Relaxed structures: Al2Se2Te

In Al2Se2Te, a fraction x of the Se atoms was replaced by S. Every composition used one cell of 10 atoms with 4 of these sites, and the atoms and the lattice relaxed.

Al2Se2Te (I41md), relaxed in PBEsol (VASP):
{"group": "I4_1md", "cell": {"a": 7.242, "c": 10.655}, "sites": [["Al", "8b", 0, 0.2217, 0.7495], ["Se", "8b", 0, 0.2473, 0.9756], ["Te", "4a", 0, 0, 0.3491]]}

Al2Se2Te (I41md), relaxed in MS0 (VASP):
{"group": "I4_1md", "cell": {"a": 7.367, "c": 10.846}, "sites": [["Al", "8b", 0, 0.2212, 0.7498], ["Se", "8b", 0, 0.2551, 0.9718], ["Te", "4a", 0, 0, 0.3561]]}

Al2Se2Te (I41md), relaxed in B1WC (VASP):
{"group": "I4_1md", "cell": {"a": 7.221, "c": 10.644}, "sites": [["Al", "8b", 0, 0.2218, 0.7497], ["Se", "8b", 0, 0.2488, 0.9747], ["Te", "4a", 0, 0, 0.3506]]}

Al4Se3STe2 (Cm), relaxed in PBEsol (VASP):
{"group": "Cm", "cell": {"a": 12.551, "b": 7.194, "c": 7.188, "beta": 123.26}, "sites": [["Al", "2a", 0.4986, 0.5, 0.2193], ["Al", "2a", 0.4993, 0.5, 0.7747], ["Al", "4b", 0.2508, 0.2812, 0.2509], ["S", "2a", 0.2828, 0.5, 0.0494], ["Se", "2a", 0.2696, 0.5, 0.5281], ["Se", "4b", 0.0215, 0.2548, 0.0188], ["Te", "2a", 0.1537, 0, 0.645], ["Te", "2a", 0.4028, 0, 0.3954]]}

Al4Se3STe2 (Cm), relaxed in MS0 (VASP):
{"group": "Cm", "cell": {"a": 12.785, "b": 7.306, "c": 7.322, "beta": 123.35}, "sites": [["Al", "2a", 0.0011, 0, 0.2245], ["Al", "2a", 0.0022, 0, 0.7814], ["Al", "4b", 0.2493, 0.2181, 0.7501], ["S", "2a", 0.2138, 0, 0.9403], ["Se", "2a", 0.2264, 0, 0.4765], ["Se", "4b", 0.4744, 0.253, 0.9767], ["Te", "2a", 0.1038, 0.5, 0.6109], ["Te", "2a", 0.3539, 0.5, 0.3613]]}

Al4Se3STe2 (Cm), relaxed in B1WC (VASP):
{"group": "Cm", "cell": {"a": 12.536, "b": 7.173, "c": 7.17, "beta": 123.24}, "sites": [["Al", "2a", 0.4984, 0.5, 0.2195], ["Al", "2a", 0.499, 0.5, 0.7747], ["Al", "4b", 0.2507, 0.2811, 0.2505], ["S", "2a", 0.2835, 0.5, 0.0512], ["Se", "2a", 0.2706, 0.5, 0.5273], ["Se", "4b", 0.0226, 0.2532, 0.02], ["Te", "2a", 0.152, 0, 0.6438], ["Te", "2a", 0.4013, 0, 0.3938]]}

Al2SeSTe (Cc), relaxed in PBEsol (VASP):
{"group": "Cc", "cell": {"a": 10.119, "b": 10.06, "c": 7.1, "beta": 133.18}, "sites": [["Al", "4a", 0.267, 0.484, 0.5024], ["Al", "4a", 0.4867, 0.2646, 0.5012], ["S", "4a", 0.4634, 0.4926, 0.4398], ["Se", "4a", 0.2299, 0.2427, 0.466], ["Te", "4a", 0.4773, 0.1248, 0.1891]]}

Al2SeSTe (Cc), relaxed in MS0 (VASP):
{"group": "Cc", "cell": {"a": 10.286, "b": 10.238, "c": 7.223, "beta": 133.23}, "sites": [["Al", "4a", 0.2681, 0.4844, 0.5034], ["Al", "4a", 0.4864, 0.2658, 0.5012], ["S", "4a", 0.4564, 0.4892, 0.4328], ["Se", "4a", 0.2295, 0.2473, 0.4577], ["Te", "4a", 0.4839, 0.1254, 0.2034]]}

Al2SeSTe (Cc), relaxed in B1WC (VASP):
{"group": "Cc", "cell": {"a": 10.091, "b": 10.033, "c": 7.089, "beta": 133.15}, "sites": [["Al", "4a", 0.2671, 0.4843, 0.5026], ["Al", "4a", 0.4868, 0.2649, 0.5015], ["S", "4a", 0.4619, 0.4921, 0.4381], ["Se", "4a", 0.2295, 0.2437, 0.4639], ["Te", "4a", 0.4789, 0.1252, 0.1925]]}

Al4SeS3Te2 (Cm), relaxed in PBEsol (VASP):
{"group": "Cm", "cell": {"a": 12.272, "b": 7.091, "c": 7.078, "beta": 123.76}, "sites": [["Al", "2a", 0.2492, 0, 0.9652], ["Al", "2a", 0.2498, 0, 0.531], ["Al", "4b", 0.4973, 0.2793, 0.9965], ["S", "2a", 0.0272, 0, 0.7887], ["S", "4b", 0.2754, 0.2409, 0.7732], ["Se", "2a", 0.0142, 0, 0.2761], ["Te", "2a", 0.1576, 0.5, 0.1502], ["Te", "2a", 0.4081, 0, 0.4008]]}

Al4SeS3Te2 (Cm), relaxed in MS0 (VASP):
{"group": "Cm", "cell": {"a": 12.467, "b": 7.22, "c": 7.192, "beta": 123.78}, "sites": [["Al", "2a", 0.2491, 0, 0.9645], ["Al", "2a", 0.2501, 0, 0.5328], ["Al", "4b", 0.4967, 0.2803, 0.9953], ["S", "2a", 0.031, 0, 0.7994], ["S", "4b", 0.279, 0.2334, 0.7772], ["Se", "2a", 0.0184, 0, 0.2722], ["Te", "2a", 0.15, 0.5, 0.1426], ["Te", "2a", 0.4013, 0, 0.3949]]}

Al4SeS3Te2 (Cm), relaxed in B1WC (VASP):
{"group": "Cm", "cell": {"a": 12.254, "b": 7.073, "c": 7.06, "beta": 123.71}, "sites": [["Al", "2a", 0.2502, 0.5, 0.4689], ["Al", "2a", 0.251, 0.5, 0.0347], ["Al", "4b", 0.0029, 0.2207, 0.0038], ["S", "2a", 0.472, 0.5, 0.2094], ["S", "4b", 0.2237, 0.2603, 0.2258], ["Se", "2a", 0.4847, 0.5, 0.7244], ["Te", "2a", 0.0935, 0.5, 0.6005], ["Te", "2a", 0.344, 0, 0.8517]]}

Al4SeS3Te2 (Cm), relaxed in HSE06 (VASP):
{"group": "Cm", "cell": {"a": 12.419, "b": 7.163, "c": 7.143, "beta": 123.67}, "sites": [["Al", "2a", 0.25, 0.5, 0.4677], ["Al", "2a", 0.2509, 0.5, 0.035], ["Al", "4b", 0.0029, 0.2202, 0.0042], ["S", "2a", 0.4697, 0.5, 0.2039], ["S", "4b", 0.2214, 0.2639, 0.2233], ["Se", "2a", 0.4819, 0.5, 0.7258], ["Te", "2a", 0.0984, 0.5, 0.6048], ["Te", "2a", 0.3491, 0, 0.8565]]}

Al2S2Te (I41md), relaxed in PBEsol (VASP):
{"group": "I4_1md", "cell": {"a": 7.03, "c": 10.054}, "sites": [["Al", "8b", 0, 0.2184, 0.7524], ["S", "8b", 0, 0.2568, 0.9775], ["Te", "4a", 0, 0, 0.3395]]}

Al2S2Te (I41md), relaxed in MS0 (VASP):
{"group": "I4_1md", "cell": {"a": 7.151, "c": 10.204}, "sites": [["Al", "8b", 0, 0.2171, 0.7526], ["S", "8b", 0, 0.2643, 0.9736], ["Te", "4a", 0, 0, 0.3468]]}

Al2S2Te (I41md), relaxed in B1WC (VASP):
{"group": "I4_1md", "cell": {"a": 7.012, "c": 10.045}, "sites": [["Al", "8b", 0, 0.2183, 0.7525], ["S", "8b", 0, 0.2581, 0.9765], ["Te", "4a", 0, 0, 0.3412]]}

Al2S2Te (I41md), relaxed in HSE06 (VASP):
{"group": "I4_1md", "cell": {"a": 7.101, "c": 10.184}, "sites": [["Al", "8b", 0, 0.2176, 0.7524], ["S", "8b", 0, 0.2618, 0.9741], ["Te", "4a", 0, 0, 0.3463]]}
